Relaxed surfaces of PrScO3 (Pnma)

Miller indices refer to the conventional cell with roughly a = 5.8 Å, b = 8.1 Å, c = 5.6 Å. A slab's termination, or an adsorbate's site, needn't be the most stable one. Unless it was free, the lattice is the bulk crystal's, which may come from another functional.

A (100) slab (24 O, 8 Pr and 8 Sc atoms), relaxed in r2SCAN:
40
Lattice="5.6182 0 0 0 8.0542 0 0 0 26.6289" pbc="T T F"
O 1.897 4.157 8.087
O 1.897 7.924 8.087
O 5.057 6.041 8.673
Pr 2.654 2.014 8.788
Sc 0.128 4.142 9.02
Sc 0.128 7.939 9.02
O 0.356 2.014 9.091
Pr 2.795 6.041 9.163
O 3.965 0.426 10.131
O 3.965 3.601 10.131
O 1.067 4.472 10.747
O 1.067 7.61 10.747
Pr 5.454 2.014 11.513
O 3.372 6.041 11.622
Sc 2.805 4.053 11.831
Sc 2.805 8.028 11.831
O 2.213 2.014 11.946
Pr 0.044 6.041 12.251
O 4.447 0.433 13.045
O 4.447 3.594 13.045
O 1.637 4.46 13.584
O 1.637 7.621 13.584
Pr 2.853 2.014 14.378
O 5.022 6.041 14.683
Sc 5.614 0.026 14.798
Sc 5.614 4.001 14.798
O 0.563 2.014 15.007
Pr 2.645 6.041 15.116
O 3.876 0.444 15.881
O 3.876 3.583 15.881
O 1.156 4.453 16.498
O 1.156 7.629 16.498
Pr 5.604 2.014 17.466
O 3.165 6.041 17.538
Sc 2.937 0.115 17.609
Sc 2.937 3.912 17.609
Pr 5.463 6.041 17.84
O 2.248 2.014 17.956
O 4.706 0.13 18.542
O 4.706 3.897 18.542

A (121) slab (48 O, 16 Pr and 16 Sc atoms), relaxed in r2SCAN:
80
Lattice="8.0829 0 0 -0.2727 11.4075 0 0 0 26.5862" pbc="T T F"
O 3.955 1.901 8.056
O 7.932 3.679 8.137
O 4.083 7.658 8.149
O 7.837 9.44 8.11
O 2.06 5.438 8.506
Pr 2.063 3.003 8.89
Pr 5.946 2.896 8.977
Sc 0.111 5.468 9.04
Sc -0.138 11.153 9.028
Sc 4.164 0.179 9.06
O 6.27 0.519 9.138
Sc 3.944 5.9 9.084
Pr 2.094 8.548 9.126
O 1.97 10.907 9.126
Pr 6.122 8.334 9.186
O 6.076 5.719 9.357
O 0.233 7.364 10.045
O 3.847 4.005 10.131
O 4.415 9.751 10.148
O 0.718 1.579 10.238
O 3.417 6.939 10.698
O 3.948 1.068 10.847
O 0.419 4.568 10.81
O 7.669 10.258 10.804
O 6.215 2.777 11.313
Pr 1.956 0.082 11.729
Pr 6.113 0.151 11.67
O 6.058 7.91 11.758
Sc 4.055 8.572 11.838
Sc 0.161 2.789 11.871
Sc 4.202 2.879 11.89
Pr 6.433 5.557 11.906
Sc -0.016 8.473 11.853
O 1.996 9.101 11.851
Pr 2.241 5.491 12.104
O 2.186 2.917 12.437
O 4.464 4.69 12.91
O 7.933 1.062 12.98
O 0.435 6.767 12.985
O 4.595 10.14 13.11
O 7.666 4.06 13.476
O 4.6 1.731 13.607
O 3.743 7.432 13.601
O 7.797 9.51 13.676
O 1.992 11.283 14.149
Pr 1.936 8.709 14.482
Sc 4.289 0.004 14.715
O 2.182 5.098 14.735
Sc 0.123 5.628 14.748
Sc 4.193 5.727 14.733
Pr 5.828 8.643 14.68
Sc -0.024 11.321 14.696
O 6.202 6.289 14.829
Pr 6.42 2.641 14.916
Pr 2.494 2.71 14.857
O 6.319 0.016 15.273
O 0.502 1.725 15.739
O 4.592 3.942 15.783
O 3.759 9.632 15.777
O 0.76 7.261 15.888
O 3.732 1.213 16.348
O 7.846 4.449 16.438
O 3.945 6.836 16.541
O 0.331 10.194 16.455
O 6.185 8.48 17.23
O 6.264 2.273 17.448
Pr 6.138 5.865 17.401
Sc 0.287 2.613 17.526
O 2.208 3.293 17.46
Pr 2.084 5.652 17.461
Sc 0.234 8.3 17.502
Sc 4.067 8.732 17.546
Sc 4.316 3.047 17.558
Pr 6.314 11.304 17.61
Pr 2.115 11.197 17.696
O 2.118 8.762 18.08
O 0.095 6.542 18.437
O 4.329 10.52 18.449
O 0.496 0.892 18.53
O 4.424 4.759 18.476

A (001) slab (24 O, 8 Pr and 8 Sc atoms), relaxed in r2SCAN:
40
Lattice="5.8111 0 0 0 8.0542 0 0 0 26.2539" pbc="T T F"
O 4.883 0.148 8.067
O 4.883 3.879 8.067
O 3.024 6.041 8.526
Pr 0.155 2.014 8.87
Sc 3.068 4.068 8.947
Pr 5.525 6.041 8.918
Sc 3.068 8.014 8.947
O 2.594 2.014 9.151
O 1.204 4.436 10.075
O 1.204 7.645 10.075
O 4.009 4.397 10.678
O 4.009 7.685 10.678
O 5.526 2.014 11.114
Pr 2.53 6.041 11.591
Sc 5.796 0.003 11.737
Sc 5.796 4.024 11.737
Pr 3.153 2.014 11.764
O 0.162 6.041 12.305
O 1.667 0.5 12.877
O 1.667 3.527 12.877
O 4.572 0.5 13.377
O 4.572 3.527 13.377
O 3.067 6.041 13.949
Sc 2.89 0.003 14.517
Pr 0.248 2.014 14.49
Sc 2.89 4.024 14.517
Pr 5.436 6.041 14.663
O 2.621 2.014 15.139
O 1.103 4.397 15.576
O 1.103 7.685 15.576
O 4.109 4.436 16.179
O 4.109 7.645 16.179
O 5.5 2.014 17.103
Sc 0.163 4.068 17.307
Pr 2.619 6.041 17.336
Sc 0.163 8.014 17.307
Pr 3.06 2.014 17.384
O 0.118 6.041 17.728
O 1.977 0.148 18.187
O 1.977 3.879 18.187

A (140) slab (72 O, 24 Pr and 24 Sc atoms), relaxed in r2SCAN:
120
Lattice="5.6182 0 0 0 24.6004 0 0 0 26.3227" pbc="T T F"
O 3.65 24.431 7.845
O 1.092 2.728 7.986
O 3.177 8.026 8.025
O 1.802 12.315 7.96
O 4.765 14.746 7.992
O 2.447 20.286 7.98
Sc 2.661 1.536 8.093
Sc 2.988 13.891 8.179
Pr 5.398 7.996 8.311
Pr 0.228 19.814 8.273
O 4.362 17.966 8.672
Pr 2.8 22.5 8.816
O 4.108 2.555 8.908
Sc 5.575 4.069 8.903
O 5.145 10.217 8.887
Sc 5.571 16.349 8.911
O 0.525 22.762 8.931
O 0.871 5.994 9.042
O 1.736 15.166 9.016
Pr 2.802 10.484 9.075
Pr 5.333 0.513 9.586
O 1.263 18.003 9.641
O 3.906 5.203 9.712
Sc 2.653 6.86 9.658
Pr 0.279 13.209 9.678
Sc 2.991 19.179 9.673
O 3.584 12.893 9.829
O 2.058 0.93 9.922
O 4.519 20.527 9.932
O 1.617 8.671 10.165
O 4.45 7.933 10.555
O 5.065 15.66 10.714
O 1.633 20.664 10.682
O 3.917 23.264 10.749
Pr 2.845 3.329 10.805
O 0.505 3.693 10.803
Sc 0.011 22.062 10.818
Sc 0.026 9.751 10.866
O 1.227 11.442 10.955
Pr 2.732 16.103 10.975
Pr 5.46 5.987 11.541
O 3.928 10.635 11.595
O 3.431 18.351 11.613
O 4.421 1.397 11.659
Sc 2.737 0.138 11.755
O 2.197 6.391 11.76
Sc 2.876 12.419 11.77
Pr 0.151 18.87 11.787
O 1.149 23.411 11.833
O 1.713 14.183 11.9
Pr 2.853 8.675 12.506
O 5.061 21.082 12.606
Sc 5.572 2.827 12.699
O 3.975 4.159 12.707
O 4.486 13.391 12.691
Sc 0.035 15.099 12.679
Pr 2.757 21.566 12.674
O 1.622 1.572 12.778
O 0.58 9.247 12.812
O 1.175 16.926 12.814
O 4.431 6.881 13.545
O 3.985 16.128 13.508
O 3.389 23.807 13.51
O 1.165 4.295 13.616
Sc 2.763 5.627 13.624
Pr 5.566 11.487 13.649
Sc 2.844 17.955 13.644
O 1.677 19.662 13.632
O 2.252 11.971 13.717
Pr 0.044 24.379 13.817
O 4.522 18.87 14.423
O 3.958 9.642 14.489
Pr 2.96 14.184 14.536
O 5.006 2.062 14.563
Sc 5.546 8.315 14.568
Sc 0.067 20.635 14.553
O 1.612 7.056 14.664
O 0.622 14.703 14.709
O 1.119 22.419 14.727
Pr 2.651 2.466 14.781
Pr 5.541 16.951 15.347
O 4.036 21.611 15.367
O 3.314 4.76 15.52
Pr 0.036 5.124 15.518
Sc 2.82 10.992 15.505
Sc 2.835 23.302 15.457
O 1.108 9.79 15.573
O 4.442 12.39 15.641
O 2.256 17.393 15.608
O 1.641 0.52 15.768
O 4.426 24.382 16.158
O 4.867 7.523 16.401
O 1.709 12.527 16.391
O 0.775 20.161 16.494
O 1.097 3.25 16.61
Sc 0.181 13.874 16.649
Pr 3.089 19.845 16.645
Sc 5.462 1.593 16.665
Pr 2.524 7.94 16.736
O 4.072 15.05 16.682
Pr 5.611 22.569 17.248
O 3.68 2.459 17.281
O 4.545 17.888 17.307
Sc 2.766 4.384 17.42
O 1.299 5.898 17.415
O 3.334 10.292 17.391
Sc 2.761 16.705 17.412
O 2.336 22.836 17.435
Pr 5.609 10.554 17.507
O 1.553 15.088 17.651
Pr 2.589 0.457 18.012
Pr 3.037 13.24 18.049
Sc 0.179 19.163 18.143
Sc 5.47 6.917 18.23
O 0.368 0.427 18.297
O 3.901 5.726 18.337
O 5.256 12.768 18.342
O 1.956 18.307 18.33
O 4.611 20.739 18.362
O 0.841 8.622 18.478
